Relaxed point defects in MgBi4O9 (P2/c)

Each is one defect in a periodic cell, named by the atoms that it adds and removes. Nearby atoms may have rearranged, and its site needn't be the most stable one. Unless it was free, the lattice is the bulk crystal's, which may come from another functional.

One Mg vacancy (Bi16Mg3O36, charge -2), loosely relaxed in r2SCAN:
55
Lattice="8.2559 -5.659 0.0698 -8.2559 -5.659 -0.0698 -0.9892 -5.659 -8.5311" pbc="T T T"
O 4.663 -11.588 -8.448
O -3.918 -14.129 -8.114
O -3.423 -11.495 -8.115
Bi 0.284 -9.533 -8.079
Bi 0.267 -15.238 -8.007
O -3.576 -8.577 -7.759
O -0.764 -7.642 -7.574
O -0.875 -13.42 -7.462
Bi 3.036 -12.674 -7.31
Bi -5.253 -12.583 -7.346
O -0.88 -10.641 -6.806
O -6.872 -8.694 -6.474
O -0.489 -5.066 -6.523
Mg -2.803 -10.046 -6.418
O 1.261 -8.686 -6.362
O 3.111 -10.728 -6.253
O -4.727 -10.641 -6.031
Bi -0.353 -12.583 -5.493
Bi -0.395 -7.009 -5.462
O 3.525 -7.763 -5.308
O -4.845 -7.642 -5.265
O -2.032 -8.576 -5.08
Bi 2.378 -9.575 -4.761
Bi -5.89 -9.533 -4.756
O -2.185 -11.496 -4.727
O 6.569 -8.469 -4.652
O -2.021 -5.925 -4.32
O 1.273 -11.1 -3.777
Bi -3.321 -7.45 -3.824
Bi 4.957 -7.42 -3.789
O 1.217 -5.435 -3.847
O -7.217 -8.372 -3.592
O 1.059 -8.414 -3.505
O -4.376 -9.291 -3.317
O 3.913 -9.347 -3.335
Bi -0.604 -4.295 -3.094
Bi -0.507 -10.005 -2.972
O 3.72 -6.348 -2.556
O -4.487 -6.368 -2.491
O -2.216 -8.258 -2.207
Mg -6.439 -6.908 -2.189
Mg 1.819 -6.905 -2.119
O 5.851 -8.26 -2.029
O -0.136 -12.026 -1.817
O -0.082 -6.347 -1.683
Bi -4.113 -4.348 -1.337
Bi 4.243 -4.296 -1.139
O -0.24 -3.631 -0.989
O -0.276 -9.345 -0.904
O 2.576 -8.415 -0.731
O 2.601 -2.712 -0.712
O -5.893 -5.443 -0.528
Bi -1.299 -1.791 -0.484
Bi -1.319 -7.417 -0.449
O 2.42 -5.435 -0.394

One Mg vacancy (Bi16Mg3O36, charge -1, atomic moments summing to 0.9 μB), loosely relaxed in r2SCAN:
55
Lattice="8.2559 -5.659 0.0698 -8.2559 -5.659 -0.0698 -0.9892 -5.659 -8.5311" pbc="T T T"
O 4.661 -11.589 -8.407
O -3.939 -14.138 -8.112
O -3.41 -11.51 -8.085
Bi 0.316 -9.539 -8.056
Bi 0.329 -15.211 -8.019
O -3.617 -8.614 -7.788
O -0.812 -7.586 -7.536
O -0.866 -13.447 -7.432
Bi -5.278 -12.549 -7.359
Bi 3.031 -12.714 -7.344
O -0.865 -10.629 -6.801
O -6.781 -8.547 -6.536
O 2.491 -10.746 -6.441
Mg -2.805 -10.08 -6.42
O 1.171 -8.545 -6.302
O 0.152 -5.089 -6.328
O -4.744 -10.629 -6.038
Bi -0.331 -12.55 -5.48
Bi -0.385 -7.055 -5.424
O 3.513 -7.789 -5.337
O -4.798 -7.586 -5.301
O -1.991 -8.615 -5.05
O -2.2 -11.511 -4.756
Bi 2.316 -9.552 -4.75
Bi -5.925 -9.54 -4.781
O 6.587 -8.48 -4.656
O -2.016 -5.931 -4.36
Bi -3.312 -7.475 -3.826
Bi 4.958 -7.444 -3.814
O 1.245 -5.442 -3.762
O 1.278 -11.07 -3.71
O -7.237 -8.365 -3.633
O 0.985 -8.379 -3.528
O 3.907 -9.389 -3.38
O -4.409 -9.281 -3.341
Bi -0.598 -4.309 -3.07
Bi -0.547 -10.038 -2.931
O 3.761 -6.366 -2.563
O -4.463 -6.399 -2.491
O -2.215 -8.295 -2.198
Mg -6.438 -6.887 -2.189
Mg 1.818 -6.816 -2.119
O 5.851 -8.294 -2.039
O -0.156 -12.057 -1.816
O -0.126 -6.366 -1.676
Bi -4.073 -4.379 -1.378
Bi 4.234 -4.309 -1.167
O -0.211 -3.621 -0.966
O -0.271 -9.388 -0.858
O 2.649 -8.379 -0.711
O 2.618 -2.705 -0.673
O -5.897 -5.411 -0.596
O 2.39 -5.442 -0.476
Bi -1.309 -1.814 -0.481
Bi -1.322 -7.444 -0.424

One Bi vacancy (Bi15Mg4O36, charge -3), loosely relaxed in r2SCAN:
55
Lattice="8.2559 -5.659 0.0698 -8.2559 -5.659 -0.0698 -0.9892 -5.659 -8.5311" pbc="T T T"
O 4.734 -11.529 -8.282
Bi 0.361 -15.296 -8.13
O -3.309 -11.527 -8.044
Bi 0.311 -9.561 -8.017
O -3.663 -14.258 -7.932
O -3.519 -8.512 -7.767
O -0.746 -7.698 -7.555
O -0.871 -13.462 -7.487
Bi 3.003 -12.819 -7.396
Bi -5.197 -12.439 -7.403
O -0.958 -5.028 -6.86
O -0.888 -10.683 -6.764
Mg -2.819 -10.061 -6.479
Mg 5.427 -9.992 -6.411
O -7.012 -8.837 -6.408
O 1.297 -8.799 -6.319
O -4.759 -10.612 -6.089
O 3.548 -10.661 -6.037
Bi -0.5 -12.684 -5.508
Bi -0.445 -6.923 -5.538
O -4.908 -7.74 -5.329
O 3.385 -7.638 -5.267
O -1.996 -8.558 -5.052
O 6.242 -8.611 -4.956
O -2.268 -11.576 -4.686
Bi -5.937 -9.559 -4.737
Bi 2.457 -9.564 -4.664
O -2.204 -5.868 -4.704
O 1.216 -11.097 -3.914
Bi -3.386 -7.413 -3.882
O 1.153 -5.455 -3.901
Bi 4.843 -7.478 -3.736
O -7.294 -8.427 -3.522
O 1.023 -8.412 -3.493
O -4.353 -9.36 -3.373
O 3.903 -9.28 -3.209
Bi -0.505 -9.983 -3.046
Bi -0.64 -4.296 -2.977
O -4.544 -6.405 -2.62
O 3.716 -6.334 -2.415
O -2.259 -8.166 -2.208
O 6.206 -8.064 -2.23
Mg 1.825 -7.019 -2.041
Mg -6.36 -6.859 -2.038
O 0.001 -11.89 -1.68
O -0.055 -6.289 -1.699
Bi 4.229 -4.32 -1.193
O -0.196 -9.264 -1.017
O -0.213 -3.626 -0.943
O 2.626 -2.773 -0.721
O 2.513 -8.222 -0.542
Bi -1.27 -7.422 -0.471
Bi -1.244 -1.72 -0.491
O 2.489 -5.434 -0.273
O -5.86 -5.639 -0.228

One Bi vacancy (Bi15Mg4O36, charge -5), loosely relaxed in r2SCAN:
55
Lattice="8.2559 -5.659 0.0698 -8.2559 -5.659 -0.0698 -0.9892 -5.659 -8.5311" pbc="T T T"
O 4.727 -11.566 -8.254
O -3.421 -11.5 -8.253
Bi 0.316 -15.326 -8.14
O -3.591 -14.231 -7.894
Bi 0.352 -9.729 -7.9
O -3.571 -8.548 -7.894
O -0.725 -13.408 -7.539
Bi 2.939 -12.857 -7.5
O -0.874 -7.738 -7.503
Bi -5.213 -12.568 -7.443
O -1.033 -5.008 -6.887
O -1.182 -10.88 -6.639
Mg -2.893 -9.918 -6.586
O -6.947 -8.963 -6.459
Mg 5.35 -10.015 -6.35
O 1.203 -8.56 -6.157
O 3.4 -10.565 -6.114
O -4.644 -10.671 -6.036
Bi -0.548 -6.888 -5.568
Bi -0.507 -12.595 -5.471
O -4.884 -7.786 -5.405
O 3.468 -7.64 -5.267
O 6.201 -8.574 -5.043
O -2.068 -8.53 -5.024
Bi -5.872 -9.602 -4.764
O -2.4 -5.817 -4.838
Bi 2.388 -9.473 -4.672
O -2.055 -11.641 -4.192
O 0.982 -10.972 -4.228
Bi -3.481 -7.339 -3.887
O 1.202 -5.48 -3.95
Bi 4.884 -7.556 -3.704
O -7.209 -8.474 -3.52
O -4.353 -9.306 -3.337
O 1.075 -8.399 -3.33
O 3.89 -9.353 -3.242
Bi -0.575 -9.934 -3.076
Bi -0.517 -4.313 -2.918
O -4.816 -6.34 -2.799
O 3.745 -6.37 -2.496
O 6.164 -8.212 -2.17
O -2.208 -7.884 -2.247
Mg 1.917 -7.018 -1.983
Mg -6.357 -7.059 -1.831
O 0.03 -11.863 -1.737
O 0.107 -6.182 -1.558
Bi 4.35 -4.333 -1.185
O -0.285 -9.272 -0.98
O -0.008 -3.427 -1.045
O 2.562 -8.344 -0.584
O 2.924 -2.751 -0.608
Bi -1.228 -1.71 -0.527
Bi -1.207 -7.358 -0.441
O 2.777 -5.556 -0.368
O -5.955 -5.737 -0.15

One Bi vacancy (Bi15Mg4O36, charge -2, atomic moments summing to 0.9 μB), loosely relaxed in r2SCAN:
55
Lattice="8.2559 -5.659 0.0698 -8.2559 -5.659 -0.0698 -0.9892 -5.659 -8.5311" pbc="T T T"
O -6.798 -11.378 -8.576
O 4.74 -11.525 -8.315
Bi 0.324 -15.306 -8.095
O -3.339 -11.515 -8.066
Bi 0.328 -9.555 -8.006
O -3.723 -14.222 -7.935
O -3.478 -8.51 -7.779
O -0.929 -13.487 -7.465
O -0.73 -7.712 -7.524
Bi 3.047 -12.824 -7.413
Bi -5.167 -12.466 -7.382
O -0.976 -5.047 -6.855
O -0.892 -10.68 -6.779
Mg -2.81 -10.042 -6.435
O -7.028 -8.825 -6.406
Mg 5.453 -9.987 -6.304
O 1.361 -8.766 -6.35
O -4.762 -10.648 -6.083
O 3.58 -10.697 -6.014
Bi -0.502 -12.671 -5.509
Bi -0.433 -6.942 -5.5
O -4.864 -7.795 -5.388
O 3.412 -7.667 -5.305
O -1.989 -8.571 -5.006
O 6.236 -8.615 -4.916
Bi -5.946 -9.567 -4.752
O -2.292 -11.558 -4.724
Bi 2.448 -9.603 -4.681
O -2.194 -5.864 -4.691
O 1.115 -11.093 -4.048
Bi -3.406 -7.398 -3.893
O 1.104 -5.446 -3.948
Bi 4.846 -7.445 -3.73
O -7.29 -8.424 -3.534
O 0.998 -8.439 -3.516
O -4.401 -9.327 -3.352
O 3.852 -9.22 -3.199
Bi -0.532 -9.992 -3.049
Bi -0.652 -4.279 -2.984
O -4.662 -6.336 -2.772
O 3.662 -6.329 -2.434
O 6.278 -7.944 -2.258
O -2.308 -8.118 -2.193
Mg 1.8 -7.102 -2.072
Mg -6.363 -7.035 -2.1
O -0.037 -6.28 -1.697
O 0.134 -11.833 -1.581
Bi 4.243 -4.337 -1.188
O -0.203 -9.238 -1.021
O -0.149 -3.574 -0.974
O 2.681 -2.758 -0.691
O 2.493 -8.29 -0.554
Bi -1.273 -7.403 -0.483
Bi -1.194 -1.691 -0.474
O 2.525 -5.422 -0.22

One O vacancy (Bi16Mg4O35, charge +2), loosely relaxed in r2SCAN:
55
Lattice="8.2559 -5.659 0.0698 -8.2559 -5.659 -0.0698 -0.9892 -5.659 -8.5311" pbc="T T T"
O 4.757 -11.559 -8.242
O -3.404 -11.485 -8.154
Bi 0.244 -15.248 -8.037
Bi 0.332 -9.5 -8.01
O -3.681 -14.227 -7.896
O -3.609 -8.576 -7.915
O -0.797 -7.684 -7.541
O -0.861 -13.423 -7.426
Bi 3.007 -12.743 -7.344
Bi -5.167 -12.565 -7.265
Mg 5.246 -10.252 -6.758
O -1.03 -4.968 -6.776
O -0.839 -10.637 -6.706
Mg -2.803 -9.974 -6.522
O -6.902 -8.864 -6.462
O 1.329 -8.671 -6.325
O 3.41 -10.715 -6.105
O -4.614 -10.712 -5.941
Bi -0.149 -12.424 -5.573
Bi -0.512 -6.911 -5.524
O 3.664 -7.84 -5.289
O -4.879 -7.713 -5.316
O -2.009 -8.543 -5.025
O -2.08 -11.877 -4.725
Bi -5.862 -9.576 -4.741
Bi 2.389 -9.582 -4.727
O -2.293 -5.807 -4.717
O 1.121 -11.104 -4.021
Bi -3.388 -7.371 -3.86
O 1.276 -5.499 -3.855
O -7.251 -8.445 -3.569
Bi 4.773 -7.32 -3.615
O 1.076 -8.452 -3.456
O -4.355 -9.255 -3.304
O 3.893 -9.278 -3.254
Bi -0.557 -9.909 -3.019
Bi -0.459 -4.444 -2.948
O -4.609 -6.277 -2.578
O 3.654 -6.254 -2.34
O 6.056 -8.199 -2.226
O -2.274 -8.079 -2.175
Mg -6.454 -7.006 -2.161
Mg 1.803 -7.018 -2.052
O -0.053 -11.916 -1.743
O -0.015 -6.287 -1.666
Bi -4.099 -4.417 -1.276
Bi 4.216 -4.214 -1.14
O -0.247 -9.243 -0.971
O -0.192 -3.63 -0.952
O 2.61 -8.438 -0.693
O 2.635 -2.695 -0.688
Bi -1.246 -1.75 -0.53
Bi -1.27 -7.381 -0.434
O -5.818 -5.476 -0.336
O 2.487 -5.402 -0.217

One O vacancy (Bi16Mg4O35, charge -2), loosely relaxed in r2SCAN:
55
Lattice="8.2559 -5.659 0.0698 -8.2559 -5.659 -0.0698 -0.9892 -5.659 -8.5311" pbc="T T T"
Bi 0.288 -9.605 -8.069
Bi 0.375 -15.386 -8.021
O -3.381 -11.618 -8.008
O 4.998 -11.531 -8.015
O -3.598 -14.379 -7.881
O -5.789 -10.664 -7.78
O -3.57 -8.62 -7.844
O -0.851 -13.512 -7.508
Bi -5.25 -12.879 -7.517
O -0.65 -7.686 -7.524
Bi 3.084 -12.66 -7.248
O -0.839 -10.705 -6.797
O 1.254 -14.141 -6.376
Mg -2.641 -10.03 -6.407
Mg 5.522 -10.018 -6.385
O 1.428 -8.935 -6.412
O -0.865 -5.077 -6.448
O 3.688 -10.672 -5.899
Bi -0.408 -12.795 -5.529
Bi -0.46 -6.942 -5.377
O -4.855 -7.677 -5.295
O 3.282 -7.552 -5.266
O -2.143 -8.553 -5.001
Bi -5.958 -9.737 -4.899
O 6.192 -8.557 -4.924
O -2.487 -11.41 -4.83
Bi 2.459 -9.593 -4.669
O -2.147 -5.892 -4.355
O 1.256 -11.18 -3.991
O 0.877 -5.551 -3.923
O -7.422 -8.522 -3.762
Bi -3.473 -7.37 -3.763
Bi 4.822 -7.328 -3.831
O 1.079 -8.514 -3.447
O 3.945 -9.185 -3.245
O -4.777 -9.015 -3.157
Bi -0.474 -10.053 -3.023
Bi -0.699 -4.403 -3.026
O 3.535 -6.162 -2.69
Mg -6.429 -7.203 -2.57
O -4.667 -6.232 -2.477
O -2.443 -8.173 -2.113
O 5.933 -7.826 -2.045
Mg 1.814 -7.027 -2.019
O 0.194 -11.919 -1.689
O -0.091 -6.289 -1.663
Bi 4.155 -4.388 -1.34
O -0.233 -9.194 -1.106
Bi -3.769 -4.158 -1.022
O -0.231 -3.576 -0.981
O 2.937 -8.337 -0.702
O 2.629 -2.78 -0.685
Bi -1.116 -1.664 -0.453
Bi -1.271 -7.465 -0.45
O 2.416 -5.484 -0.396

One O vacancy (Bi16Mg4O35, charge +1, atomic moments summing to 0.9 μB), loosely relaxed in r2SCAN:
55
Lattice="8.2559 -5.659 0.0698 -8.2559 -5.659 -0.0698 -0.9892 -5.659 -8.5311" pbc="T T T"
O 1.623 -10.963 -8.447
O 4.735 -11.587 -8.177
O -3.275 -11.502 -8.061
Bi 0.197 -15.313 -8.022
O -3.674 -14.228 -8.02
Bi 0.343 -9.402 -8.039
O -3.642 -8.636 -7.878
O -0.808 -7.631 -7.589
O -0.909 -13.486 -7.36
Bi 2.992 -12.782 -7.331
Bi -5.01 -12.617 -7.194
O -0.769 -10.541 -6.7
Mg 5.17 -10.13 -6.725
O -1.113 -4.944 -6.741
O -6.696 -9.158 -6.56
Mg -2.748 -9.996 -6.504
O 1.444 -8.602 -6.388
O 3.448 -10.833 -5.945
Bi 0.001 -12.338 -5.668
O -4.393 -10.942 -5.619
Bi -0.498 -6.94 -5.503
O 3.998 -8.174 -5.431
O -4.886 -7.788 -5.321
O -2.053 -8.526 -5.063
Bi -5.813 -9.651 -4.709
Bi 2.354 -9.578 -4.734
O -1.736 -11.812 -4.634
O -2.194 -5.797 -4.546
O 1.212 -5.551 -3.998
O 1.089 -11.072 -3.927
Bi -3.407 -7.345 -3.87
O 0.807 -8.409 -3.706
Bi 4.75 -7.086 -3.681
O -7.239 -8.488 -3.607
O -4.305 -9.243 -3.294
Bi -0.682 -9.961 -3.073
O 3.353 -8.878 -3.036
Bi -0.456 -4.464 -2.959
O -4.674 -6.157 -2.743
O 3.475 -6.128 -2.292
O 5.864 -8.229 -2.174
O -2.249 -7.967 -2.198
Mg 1.809 -7.302 -2.207
Mg -6.495 -6.897 -2.177
O -0.161 -11.947 -1.764
O 0.138 -6.276 -1.651
Bi -4.2 -4.334 -1.353
O -0.168 -9.186 -1.054
Bi 4.193 -4.266 -1.127
O -0.238 -3.667 -0.936
O 2.6 -2.7 -0.823
O 2.559 -8.406 -0.574
Bi -1.333 -1.804 -0.555
Bi -1.189 -7.359 -0.472
O -5.931 -5.478 -0.515

One interstitial Mg atom (Bi16Mg5O36, charge +2), loosely relaxed in r2SCAN:
57
Lattice="8.2559 -5.659 0.0698 -8.2559 -5.659 -0.0698 -0.9892 -5.659 -8.5311" pbc="T T T"
O 4.761 -11.546 -8.302
Mg 0.238 -6.504 -8.342
O -3.389 -11.484 -8.19
Bi 0.393 -14.939 -8.056
Bi 0.187 -9.633 -8.046
O -3.731 -8.581 -7.807
O -3.478 -14.201 -7.731
O -0.662 -13.152 -7.595
O -0.946 -7.793 -7.404
Bi -5.044 -12.649 -7.275
Bi 3.075 -12.596 -7.177
O -0.717 -5.081 -7.077
O -0.936 -10.648 -6.669
Mg -2.801 -9.949 -6.362
O 1.336 -8.913 -6.38
O -6.857 -8.688 -6.397
Mg 5.623 -10.066 -6.342
O -4.617 -10.737 -5.95
O 3.692 -10.703 -5.938
Bi -0.433 -12.614 -5.453
O -4.698 -7.806 -5.291
Bi -0.313 -7.245 -5.251
O 3.301 -7.686 -5.148
O 6.261 -8.559 -5.01
Bi -5.883 -9.633 -4.757
O -1.932 -8.675 -4.796
Bi 2.403 -9.658 -4.696
O -2.063 -5.933 -4.625
O -2.161 -11.515 -4.55
O 1.235 -11.2 -3.851
O 1.186 -5.514 -3.876
Bi -3.326 -7.392 -3.761
Bi 4.882 -7.4 -3.807
O -7.365 -8.478 -3.71
O 0.929 -8.49 -3.593
O 3.861 -9.258 -3.245
O -4.693 -9.053 -3.12
Bi -0.622 -4.388 -3.06
Bi -0.538 -10.042 -2.953
Mg -6.412 -7.153 -2.55
O -4.548 -6.273 -2.526
O 3.769 -6.195 -2.521
O 5.99 -8.167 -2.181
O -2.349 -8.267 -2.091
Mg 1.848 -6.835 -2.115
O -0.141 -6.356 -1.879
O 0.141 -12.059 -1.457
Bi -3.967 -4.316 -1.265
Bi 4.171 -4.388 -1.212
O -0.117 -9.18 -0.996
O -0.376 -3.728 -0.94
O 2.74 -8.301 -0.785
O 2.312 -2.509 -0.552
Bi -1.254 -7.384 -0.485
O 2.34 -5.41 -0.483
Bi -1.376 -1.856 -0.49
O -5.6 -5.243 -0.096

One interstitial Bi atom (Bi17Mg4O36, charge +1), loosely relaxed in r2SCAN:
57
Lattice="8.2559 -5.659 0.0698 -8.2559 -5.659 -0.0698 -0.9892 -5.659 -8.5311" pbc="T T T"
O -6.582 -11.001 -8.551
O 4.961 -11.395 -8.114
O -3.695 -8.394 -8.058
Bi 0.344 -15.096 -8.031
Bi 0.129 -9.617 -8.045
O -3.703 -14.356 -7.803
O -0.854 -13.349 -7.595
Bi -5.51 -12.946 -7.638
O -1.037 -7.802 -7.363
Bi 3.154 -12.498 -7.227
O -1.217 -10.394 -6.699
O -0.72 -4.908 -6.666
Bi -2.696 -11.905 -6.458
O 1.372 -8.956 -6.474
O -6.819 -8.546 -6.461
Mg -2.713 -8.921 -6.39
Mg 5.574 -10.072 -6.294
O -4.035 -10.395 -6.165
O 3.707 -10.698 -5.87
O -4.305 -7.818 -5.515
Bi -0.25 -6.893 -5.362
Bi -0.07 -13.023 -5.189
O 3.396 -7.634 -5.241
Bi -5.793 -9.922 -4.858
O 6.24 -8.605 -4.891
Bi 2.451 -9.593 -4.713
O -1.734 -8.452 -4.697
O -2.077 -5.839 -4.636
O -2.115 -11.601 -4.193
O 1.271 -11.246 -4.126
Bi -3.324 -7.338 -3.753
O -7.493 -8.537 -3.704
O 0.899 -5.614 -3.728
O 1.068 -8.511 -3.564
Bi 4.837 -7.499 -3.646
O 3.907 -9.348 -3.214
O -4.862 -8.899 -3.164
Bi -0.488 -10.133 -3.12
Bi -0.766 -4.485 -2.956
O 3.496 -6.212 -2.692
O -4.543 -6.266 -2.484
Mg -6.327 -7.34 -2.407
O -2.49 -8.545 -2.181
Mg 1.657 -6.967 -2.177
O 5.929 -8.076 -2.013
O 0.184 -12.039 -1.815
O -0.305 -6.541 -1.827
Bi 4.039 -4.452 -1.377
Bi -3.967 -4.29 -1.131
O -0.2 -9.507 -0.992
O -0.22 -3.553 -1.017
O 2.611 -8.382 -0.801
Bi -1.362 -7.763 -0.612
O 2.571 -2.716 -0.603
Bi -1.172 -1.586 -0.535
O 2.202 -5.454 -0.431
O -2.685 -6.153 -0.102

One interstitial Bi atom (Bi17Mg4O36, charge +3), loosely relaxed in r2SCAN:
57
Lattice="8.2559 -5.659 0.0698 -8.2559 -5.659 -0.0698 -0.9892 -5.659 -8.5311" pbc="T T T"
O 4.831 -11.487 -8.364
O -3.468 -11.427 -8.248
Bi 0.257 -9.537 -8.192
Bi 0.451 -15.173 -8.126
O -3.808 -14.064 -8.05
O -3.689 -8.504 -7.997
O -0.825 -7.731 -7.569
O -1.09 -13.566 -7.382
Bi -5.328 -12.496 -7.44
Bi 3.044 -12.647 -7.312
O -0.869 -10.766 -6.944
Bi 5.632 -9.864 -6.771
O -0.342 -5.07 -6.679
Mg -2.793 -10.12 -6.502
O 1.331 -8.782 -6.525
O -6.867 -8.527 -6.548
O -4.808 -10.576 -6.275
O 3.692 -10.549 -5.711
Bi -0.385 -12.451 -5.581
Bi -0.285 -7.086 -5.516
O -4.704 -7.783 -5.404
O 3.257 -7.565 -5.252
O -1.844 -8.76 -5.087
O -2.294 -11.577 -4.895
Bi -5.9 -9.535 -4.879
Bi 2.223 -9.404 -4.744
O 5.938 -8.853 -4.741
O -2.062 -6.06 -4.639
O 1.08 -11.045 -4.177
Mg -3.472 -4.858 -4.11
Bi -3.22 -7.711 -3.927
O 1.278 -5.46 -3.9
Bi 4.802 -7.315 -3.819
O -7.179 -8.384 -3.649
O 0.884 -8.383 -3.47
O -4.344 -9.435 -3.437
O 3.674 -9.153 -3.175
Bi -0.435 -4.298 -3.094
Bi -0.58 -10.036 -2.944
O -4.308 -6.267 -2.9
O 3.728 -6.289 -2.429
O -2.185 -8.26 -2.184
O 6.006 -8.051 -2.208
Mg -6.233 -6.883 -2.239
Mg 1.839 -6.882 -2.16
O 0.122 -11.929 -1.759
O -0.018 -6.235 -1.751
Bi 4.161 -4.337 -1.256
Bi -3.817 -4.084 -1.138
O -0.318 -3.636 -1.027
O -0.174 -9.258 -0.914
O 2.605 -2.708 -0.829
O 2.792 -8.237 -0.62
O -5.602 -5.319 -0.567
Bi -1.19 -1.691 -0.596
Bi -1.263 -7.279 -0.53
O 2.416 -5.433 -0.385

One interstitial Bi atom (Bi17Mg4O36, charge +5), loosely relaxed in r2SCAN:
57
Lattice="8.2559 -5.659 0.0698 -8.2559 -5.659 -0.0698 -0.9892 -5.659 -8.5311" pbc="T T T"
O -3.463 -11.467 -8.245
Bi 0.268 -9.548 -8.21
Bi 0.394 -15.156 -8.136
O 4.971 -11.379 -8.09
O -3.698 -8.411 -8.059
O -3.785 -14.171 -8.038
O -0.783 -7.738 -7.578
Bi -5.326 -12.475 -7.442
O -1.236 -13.651 -7.323
Bi 3.039 -12.614 -7.288
O -0.858 -10.807 -6.976
O -0.798 -5.03 -6.848
Bi 5.564 -9.766 -6.724
Mg -2.755 -10.179 -6.46
O 1.349 -8.776 -6.533
O -6.938 -8.608 -6.537
O -4.788 -10.577 -6.306
O 3.794 -10.558 -5.741
Bi -0.326 -12.438 -5.595
Bi -0.325 -7.121 -5.495
O -4.73 -7.793 -5.408
O 3.346 -7.596 -5.294
O -1.827 -8.759 -5.078
O -2.238 -11.61 -4.875
Bi -5.882 -9.556 -4.878
Bi 2.242 -9.378 -4.763
O 5.94 -8.943 -4.801
O -2.054 -6.082 -4.563
O 1.123 -11.036 -4.195
O 1.265 -5.467 -3.965
Mg -3.474 -4.89 -4.049
Bi -3.244 -7.719 -3.913
Bi 4.805 -7.292 -3.801
O -7.163 -8.386 -3.662
O 0.856 -8.337 -3.566
O -4.292 -9.492 -3.471
O 3.673 -9.144 -3.178
Bi -0.417 -4.307 -3.084
Bi -0.586 -10.004 -2.988
O -4.359 -6.287 -2.903
O 3.707 -6.3 -2.412
Mg -6.269 -6.953 -2.327
O -2.199 -8.253 -2.166
O 6.033 -8.027 -2.236
Mg 1.84 -6.946 -2.149
O 0.132 -11.86 -1.742
O 0.037 -6.183 -1.73
Bi 4.154 -4.341 -1.261
Bi -3.845 -4.043 -1.102
O -0.083 -9.117 -1.022
O -0.315 -3.597 -1.033
O 2.616 -2.745 -0.881
O 2.768 -8.233 -0.608
Bi -1.235 -7.255 -0.562
Bi -1.146 -1.649 -0.578
O -5.604 -5.317 -0.391
O 2.465 -5.448 -0.307

One interstitial Bi atom (Bi17Mg4O36, charge +2, atomic moments summing to 0.9 μB), loosely relaxed in r2SCAN:
57
Lattice="8.2559 -5.659 0.0698 -8.2559 -5.659 -0.0698 -0.9892 -5.659 -8.5311" pbc="T T T"
O -6.618 -11.041 -8.566
O 4.891 -11.414 -8.148
O -3.718 -8.411 -8.051
Bi 0.31 -15.136 -8.032
Bi 0.116 -9.644 -8.029
O -3.642 -14.291 -7.802
Bi -5.526 -12.947 -7.65
O -0.835 -13.307 -7.603
O -1.066 -7.825 -7.356
Bi 3.12 -12.515 -7.238
O -1.27 -10.431 -6.715
O -0.796 -4.954 -6.723
Bi -2.732 -11.985 -6.462
O 1.339 -8.907 -6.461
Mg -2.764 -8.975 -6.388
O -6.846 -8.658 -6.418
Mg 5.533 -10.053 -6.326
O -4.166 -10.464 -6.149
O 3.665 -10.692 -5.906
O -4.368 -7.846 -5.487
Bi -0.305 -6.908 -5.411
Bi -0.057 -12.976 -5.187
O 3.43 -7.639 -5.236
O 6.264 -8.581 -4.926
Bi -5.773 -9.828 -4.828
Bi 2.446 -9.573 -4.713
O -1.778 -8.454 -4.722
O -2.097 -5.818 -4.622
O -2.074 -11.632 -4.2
O 1.258 -11.221 -4.107
Bi -3.33 -7.316 -3.753
O 1.052 -5.548 -3.799
O -7.425 -8.486 -3.715
O 1.07 -8.484 -3.566
Bi 4.864 -7.522 -3.626
O 3.907 -9.36 -3.211
Bi -0.498 -10.108 -3.125
O -4.826 -8.922 -3.14
Bi -0.7 -4.454 -2.976
O 3.578 -6.249 -2.599
O -4.551 -6.28 -2.46
Mg -6.344 -7.298 -2.354
O -2.476 -8.491 -2.18
Mg 1.728 -6.985 -2.15
O 5.985 -8.171 -2.035
O -0.233 -6.493 -1.903
O 0.145 -12.021 -1.797
Bi 4.077 -4.45 -1.326
Bi -3.988 -4.311 -1.128
O -0.204 -9.468 -1.006
O -0.187 -3.545 -1.03
O 2.602 -8.402 -0.756
Bi -1.317 -7.695 -0.657
O 2.564 -2.728 -0.587
Bi -1.196 -1.605 -0.533
O 2.24 -5.465 -0.393
O -2.608 -6.093 -0.099

One interstitial Bi atom (Bi17Mg4O36, charge +4, atomic moments summing to 0.9 μB), loosely relaxed in r2SCAN:
57
Lattice="8.2559 -5.659 0.0698 -8.2559 -5.659 -0.0698 -0.9892 -5.659 -8.5311" pbc="T T T"
O -3.46 -11.442 -8.248
O 4.911 -11.447 -8.192
Bi 0.271 -9.546 -8.2
Bi 0.416 -15.166 -8.148
O -3.795 -14.108 -8.067
O -3.694 -8.476 -8.02
O -0.805 -7.753 -7.57
O -1.161 -13.606 -7.359
Bi -5.317 -12.487 -7.437
Bi 3.04 -12.645 -7.302
O -0.857 -10.785 -6.956
O -0.641 -5.066 -6.826
Bi 5.585 -9.805 -6.734
Mg -2.771 -10.142 -6.492
O 1.344 -8.775 -6.53
O -6.907 -8.605 -6.544
O -4.787 -10.585 -6.278
O 3.72 -10.57 -5.707
Bi -0.348 -12.445 -5.594
Bi -0.313 -7.109 -5.507
O -4.722 -7.791 -5.405
O 3.324 -7.597 -5.283
O -1.833 -8.75 -5.082
O -2.252 -11.594 -4.88
Bi -5.883 -9.551 -4.87
Bi 2.229 -9.394 -4.752
O 5.95 -8.894 -4.737
O -2.066 -6.063 -4.612
O 1.087 -11.035 -4.18
Mg -3.475 -4.865 -4.07
Bi -3.237 -7.704 -3.921
O 1.271 -5.468 -3.941
Bi 4.808 -7.301 -3.806
O -7.158 -8.388 -3.645
O -4.305 -9.462 -3.452
O 0.858 -8.35 -3.539
O 3.666 -9.14 -3.172
Bi -0.421 -4.299 -3.087
Bi -0.593 -10.021 -2.977
O -4.334 -6.269 -2.894
O 3.718 -6.287 -2.425
Mg -6.248 -6.904 -2.257
O -2.194 -8.244 -2.181
O 6.006 -8.036 -2.201
Mg 1.843 -6.91 -2.159
O 0.12 -11.891 -1.744
O 0.013 -6.203 -1.749
Bi 4.165 -4.331 -1.256
Bi -3.829 -4.068 -1.12
O -0.119 -9.167 -0.994
O -0.309 -3.615 -1.029
O 2.622 -2.725 -0.849
O 2.784 -8.235 -0.614
Bi -1.244 -7.262 -0.553
Bi -1.168 -1.672 -0.578
O -5.61 -5.325 -0.49
O 2.445 -5.442 -0.354
